Relaxed surfaces of GeCa3Sn2Te6 (P-3m1)

Miller indices refer to the conventional cell with roughly a = 4.4 Å, c = 21.5 Å. A slab's termination, or an adsorbate's site, needn't be the most stable one. Unless it was free, the lattice is the bulk crystal's, which may come from another functional.

A (01-14) slab (12 Ca, 4 Ge, 8 Sn and 24 Te atoms), relaxed in r2SCAN+rVV10 with the first 24 atoms held:
48
Lattice="4.4402 0 0 0 26.8828 0 0 0 24.6916" pbc="T T F"
Sn 0 13.579 10.729
Te 2.22 15.858 10.701
Ca 0 18.117 10.689
Te 2.22 20.393 10.664
Te 2.22 2.224 10.836
Sn 0 4.503 10.809
Te 2.22 6.781 10.783
Ca 0 9.041 10.769
Te 2.22 11.301 10.755
Ge 0 22.482 10.769
Ca 0 26.848 10.849
Te 2.22 24.572 10.874
Ca 2.22 20.317 13.843
Te 0 22.593 13.817
Te 0 8.981 13.937
Ca 2.22 11.241 13.923
Te 0 13.501 13.909
Sn 2.22 15.779 13.883
Te 0 18.059 13.855
Ge 2.22 24.683 13.923
Ca 2.22 2.165 14.003
Te 0 4.424 13.99
Sn 2.22 6.703 13.963
Te 0 26.772 14.028
Te 0 9.051 7.618
Te 0 13.66 7.604
Ca 2.22 15.929 7.65
Te 0 18.208 7.573
Te 0 4.563 7.683
Ca 2.22 6.809 7.726
Sn 2.22 11.335 7.726
Te 0 26.874 7.699
Sn 2.22 2.256 7.807
Te 0 22.418 7.816
Ca 2.22 24.656 7.814
Ge 2.22 20.311 7.877
Ge 0 26.854 16.815
Sn 0 18.026 16.884
Ca 0 22.509 16.877
Te 2.22 24.747 16.876
Ca 0 4.353 17.042
Sn 0 8.948 16.966
Ca 0 13.473 16.966
Te 2.22 15.719 17.009
Te 2.22 20.291 16.992
Te 2.22 2.074 17.118
Te 2.22 6.622 17.087
Te 2.22 11.232 17.074

A (01-13) slab (18 Ca, 6 Ge, 12 Sn and 36 Te atoms), relaxed in r2SCAN+rVV10:
72
Lattice="8.8805 0 0 -2.2201 24.8833 0 0 0 25.2414" pbc="T T F"
Ge 0.001 0.444 7.897
Te 2.211 2.088 7.914
Te 6.746 2.134 7.93
Ca 4.451 4.36 8.193
Ca 0.031 4.34 8.275
Te 2.245 6.56 8.312
Te 6.659 6.562 8.286
Sn 0.003 8.848 8.702
Sn 4.456 8.772 8.687
Te 2.219 11.123 8.957
Te 6.671 11.123 8.95
Ca 0.004 13.297 9.376
Ca 4.441 13.294 9.374
Te 2.221 15.511 9.499
Te 6.659 15.504 9.501
Sn -0.004 17.803 9.795
Sn 4.448 17.801 9.793
Te 2.218 20.094 10.013
Te 6.653 20.125 10.029
Ca 4.402 22.272 10.448
Ca 0.028 22.266 10.463
Te 6.655 24.516 10.572
Ge 2.465 1.732 10.702
Te 2.202 24.502 10.659
Ge 6.69 1.909 10.813
Te 4.456 3.766 11.193
Te -0.035 3.819 11.292
Ca 2.212 6.035 11.438
Ca 6.668 6.04 11.38
Te 4.455 8.325 11.643
Te -0.009 8.335 11.653
Sn 2.223 10.596 12.058
Sn 6.663 10.584 12.06
Te 0.003 12.829 12.497
Te 4.44 12.83 12.494
Ca 2.22 15.116 12.621
Ca 6.66 15.116 12.621
Te 0 17.402 12.747
Te 4.437 17.403 12.744
Sn 2.217 19.635 13.184
Sn 6.658 19.648 13.181
Te -0.015 21.907 13.599
Te 4.45 21.896 13.589
Ca 2.228 24.197 13.803
Te 6.695 1.53 13.949
Ca 6.653 24.192 13.861
Te 2.205 1.582 14.048
Ge -0.03 3.439 14.428
Ge 4.196 3.617 14.54
Te 2.238 5.73 14.582
Te 6.666 5.716 14.669
Ca 0.038 7.96 14.793
Ca 4.412 7.965 14.778
Te 2.222 10.137 15.229
Te 6.667 10.106 15.212
Sn -0.008 12.43 15.448
Sn 4.445 12.429 15.447
Te 2.219 14.72 15.742
Te 6.662 14.727 15.74
Ca -0.001 16.937 15.867
Ca 4.436 16.934 15.865
Te 2.221 19.109 16.285
Te 6.649 19.109 16.291
Sn 4.437 21.384 16.539
Sn -0.016 21.459 16.555
Te 2.195 23.672 16.929
Ca 2.209 0.989 17.049
Ca 6.629 1.008 16.966
Te 6.661 23.669 16.956
Te -0.086 3.214 17.312
Te 4.449 3.261 17.328
Ge 6.659 4.904 17.345

A (01-11) slab (18 Ca, 6 Ge, 12 Sn and 36 Te atoms), relaxed in r2SCAN+rVV10:
72
Lattice="8.8805 0 0 -2.2201 22.3804 0 0 0 26.4086" pbc="T T F"
Sn 6.67 7.826 7.679
Sn -0.029 15.387 7.752
Ge -0.02 0.327 8.017
Te 4.459 9.549 8.368
Te -0.029 9.598 8.401
Te 2.208 17.109 8.448
Te 2.22 1.864 8.526
Te 6.696 17.174 8.472
Te 6.748 1.951 8.582
Ca 4.406 3.942 9.463
Ca 2.269 11.516 9.464
Ca 6.616 11.481 9.509
Ca 4.402 19.087 9.533
Ca 0.068 3.899 9.569
Ca 0.044 19.052 9.591
Te 6.655 6.065 10.133
Te 2.24 6.022 10.25
Te 0.013 13.625 10.199
Te 4.426 13.594 10.285
Te 6.642 21.175 10.333
Te 2.229 21.143 10.414
Ge 2.491 0.718 11.095
Sn 4.37 8.142 11.149
Sn 0.072 8.207 11.117
Sn 2.305 15.713 11.162
Sn 6.606 15.748 11.219
Ge 6.692 0.841 11.264
Te 4.467 2.53 12.175
Te 2.208 10.154 12.219
Te -0.055 2.557 12.311
Te 6.676 10.13 12.275
Te 4.452 17.695 12.276
Te -0.02 17.697 12.355
Ca 2.223 4.617 13.134
Ca 6.657 4.637 13.13
Ca 4.468 12.202 13.129
Ca -0.028 12.161 13.28
Ca 2.217 19.745 13.275
Ca 6.664 19.726 13.279
Te -0.012 6.668 14.132
Te 4.46 6.665 14.054
Te 6.644 14.233 14.134
Te 4.495 21.806 14.097
Te 2.232 14.208 14.19
Te -0.026 21.832 14.234
Ge -0.032 1.141 15.145
Sn 2.135 8.649 15.247
Sn 6.715 8.615 15.19
Ge 4.169 1.264 15.314
Sn 0.07 16.221 15.259
Sn 4.369 16.155 15.291
Te 2.212 3.22 15.995
Te 6.678 3.187 16.076
Te 0.014 10.768 16.124
Te 4.427 10.738 16.21
Te 2.2 18.341 16.159
Te 6.666 18.298 16.276
Ca 4.397 5.31 16.817
Ca 4.372 20.463 16.84
Ca 0.038 5.276 16.876
Ca 2.171 12.846 16.944
Ca 6.704 12.882 16.899
Ca 0.034 20.42 16.946
Te 8.792 0.031 17.827
Te 4.441 0.118 17.883
Te 6.624 7.188 17.937
Te 2.232 7.253 17.96
Te -0.019 14.814 18.04
Te 4.469 14.764 18.008
Ge 6.68 1.655 18.391
Sn 4.47 8.975 18.656
Sn 6.65 16.536 18.729
